Relaxed structures: Pnnm CrB4(101) on Pm-3m ZrIr3(100)

1 cell of CrB4(101) on 2 of ZrIr3(100), with [10-1] along [011]; the film is strained by +2.3% and +1.4% in the plane and −0.5% along its normal. The learned potential PET-MAD placed the film on the substrate, for up to three pairs of terminations. DFT then relaxed up to 6 Å on each side of the interface, with the rest of the substrate held and the rest of the film rigid, and the same atoms of each slab alone.

The interface (40 B, 10 Cr, 18 Ir and 6 Zr atoms), relaxed in r2SCAN+rVV10:
74
Lattice="3.9427 3.9427 0 -3.9427 3.9427 0 0 0 35.84" pbc="T T F"
Ir 0.003 1.973 6.925
Ir -1.967 3.937 6.925
Ir 1.976 3.937 6.925
Ir 0.003 5.916 6.925
Ir -1.97 1.97 8.768
Zr -3.94 3.945 8.808
Zr 0.003 3.945 8.808
Ir -1.97 5.913 8.768
Ir 0.002 1.971 10.768
Ir -1.97 3.941 10.768
Ir 1.972 3.941 10.768
Ir 0.002 5.914 10.768
Ir -1.962 1.977 12.715
Zr -0.003 3.94 12.737
Ir -1.963 5.921 12.715
Zr 0 7.88 12.737
Ir -0.014 1.97 14.728
Ir -1.972 3.922 14.732
Ir 1.973 3.926 14.728
Ir -0.018 5.911 14.732
Ir -1.998 5.873 16.573
Ir 1.933 5.885 16.573
Zr -0.009 0.017 16.764
Zr 0.02 3.931 16.764
B -1.843 4.745 18.433
B 0.805 6.04 18.433
B 0.807 1.978 18.492
B 1.98 4.747 18.492
Cr -1.174 2.772 19.038
Cr -1.168 6.709 19.038
B -0.443 0.876 19.412
B 0.878 3.497 19.412
B -3.076 3.638 19.358
B -0.303 4.807 19.357
B -2.13 3.173 20.855
B -0.767 5.753 20.855
B -1.015 1.811 20.955
B 1.814 2.925 20.954
Cr -0.107 3.841 21.382
Cr -0.099 7.775 21.382
B -2.038 4.76 21.793
B 0.821 5.844 21.791
B 0.548 1.929 21.896
B 1.932 4.488 21.895
B -1.094 4.257 23.265
B 0.315 6.784 23.262
B -0.027 2.865 23.393
B 2.867 3.91 23.394
Cr -3.004 4.879 23.796
Cr 0.938 4.88 23.796
B -2.038 2.955 24.198
B -0.993 5.85 24.197
B -0.974 1.561 24.325
B 1.562 2.977 24.329
B -2.579 3.895 25.661
B -0.05 5.308 25.664
B -0.039 0.994 25.797
B 0.995 3.906 25.796
Cr -1.957 1.984 26.18
Cr 1.982 1.987 26.181
B -0.972 3.993 26.597
B 0.047 6.913 26.598
B 0.045 2.571 26.754
B 2.57 3.99 26.754
B -1.564 4.917 28.175
B 0.974 6.321 28.18
B 0.968 2.022 28.316
B 2.021 4.911 28.313
Cr -0.941 2.997 28.536
Cr 2.998 3 28.536
B -2.941 3.975 28.815
B 0.033 4.945 28.814
B -0.337 1.017 28.967
B 1.018 3.608 28.966

The strained slab of Pnnm CrB4(101) alone (40 B and 10 Cr atoms), relaxed in r2SCAN+rVV10:
50
Lattice="3.9427 3.9427 0 -3.9427 3.9427 0 0 0 24" pbc="T T F"
B -1.767 4.763 6.745
B 0.822 6.117 6.745
B 0.855 1.8 6.909
B 1.802 4.796 6.909
Cr -1.178 2.775 7.249
Cr -1.166 6.705 7.249
B -3.092 3.755 7.447
B -0.186 4.792 7.446
B -0.533 0.862 7.586
B 0.864 3.408 7.586
B -2.134 3.212 9.048
B -0.729 5.749 9.047
B -1.06 1.818 9.188
B 1.819 2.88 9.188
Cr -0.112 3.832 9.606
Cr -0.109 7.771 9.606
B -2.039 4.783 9.98
B 0.842 5.844 9.978
B 0.522 1.919 10.097
B 1.921 4.463 10.097
B -1.102 4.25 11.47
B 0.307 6.777 11.467
B -0.035 2.858 11.598
B 2.859 3.903 11.599
Cr -3.012 4.872 12.001
Cr 0.93 4.873 12.001
B -2.046 2.948 12.403
B -1.001 5.843 12.402
B -0.982 1.554 12.53
B 1.554 2.97 12.534
B -2.587 3.888 13.866
B -0.057 5.301 13.869
B -0.047 0.987 14.002
B 0.987 3.899 14
Cr -1.965 1.977 14.385
Cr 1.974 1.98 14.386
B -0.98 3.986 14.802
B 0.039 6.906 14.803
B 0.038 2.564 14.959
B 2.562 3.983 14.959
B -1.572 4.91 16.38
B 0.966 6.314 16.385
B 0.96 2.016 16.521
B 2.013 4.904 16.518
Cr -0.949 2.99 16.741
Cr 2.99 2.993 16.741
B -2.949 3.968 17.02
B 0.026 4.938 17.019
B -0.345 1.01 17.172
B 1.011 3.602 17.171

The interface (40 B, 10 Cr, 18 Ir and 6 Zr atoms), relaxed in r2SCAN+rVV10:
74
Lattice="3.9427 3.9427 0 -3.9427 3.9427 0 0 0 35.84" pbc="T T F"
Zr -3.939 3.942 6.938
Zr 0.004 3.942 6.938
Ir -1.968 1.968 6.989
Ir -1.968 5.911 6.989
Ir 0.003 1.969 8.881
Ir -1.969 3.943 8.881
Ir 1.973 3.943 8.881
Ir 0.003 5.912 8.881
Ir 1.971 1.971 10.855
Zr -0.002 3.943 10.898
Zr 3.941 3.943 10.898
Ir 1.971 5.913 10.855
Ir -0.006 1.975 12.84
Ir -1.969 3.942 12.836
Ir 1.974 3.938 12.84
Ir -0.001 5.918 12.836
Zr -0.013 3.943 14.812
Ir -1.985 5.897 14.814
Ir 1.953 5.902 14.814
Zr -0.001 7.873 14.812
Ir 0.061 2.053 16.791
Ir -1.92 3.96 16.811
Ir 2.053 4.005 16.79
Ir 0.015 5.967 16.813
B -1.239 1.382 18.417
B 1.378 2.709 18.418
B -1.431 5.312 18.487
B 1.365 6.459 18.487
Cr -0.547 3.401 18.989
Cr 3.396 3.4 18.989
B 0.32 1.45 19.32
B 1.446 4.266 19.321
B -2.48 4.046 19.411
B 0.099 5.41 19.41
B -0.176 2.389 20.818
B 2.385 3.771 20.819
B -1.547 3.477 20.932
B -0.47 6.343 20.932
Cr 0.467 0.475 21.356
Cr 0.471 4.415 21.357
B 1.411 2.483 21.752
B 2.479 5.358 21.754
B -1.441 5.051 21.868
B 1.105 6.449 21.868
B -0.518 0.897 23.233
B 0.891 3.424 23.23
B -3.394 3.448 23.361
B -0.5 4.492 23.362
Cr 1.514 1.52 23.764
Cr 1.514 5.462 23.764
B -0.417 2.49 24.165
B 2.48 3.538 24.166
B -1.805 3.56 24.297
B -0.398 6.087 24.293
B 0.526 1.948 25.632
B 1.939 4.478 25.63
B -2.372 4.489 25.764
B 0.537 5.52 25.766
Cr -1.385 2.57 26.149
Cr 2.561 2.567 26.148
B -0.397 0.633 26.565
B 0.623 3.553 26.566
B -0.797 4.572 26.722
B 0.621 7.096 26.722
B -0.988 1.557 28.143
B 1.55 2.961 28.148
B -2.399 2.605 28.284
B -1.346 5.494 28.281
Cr -0.369 3.583 28.504
Cr 3.577 3.579 28.504
B 0.609 1.585 28.783
B 1.577 4.558 28.783
B -2.348 4.191 28.934
B 0.239 5.543 28.935
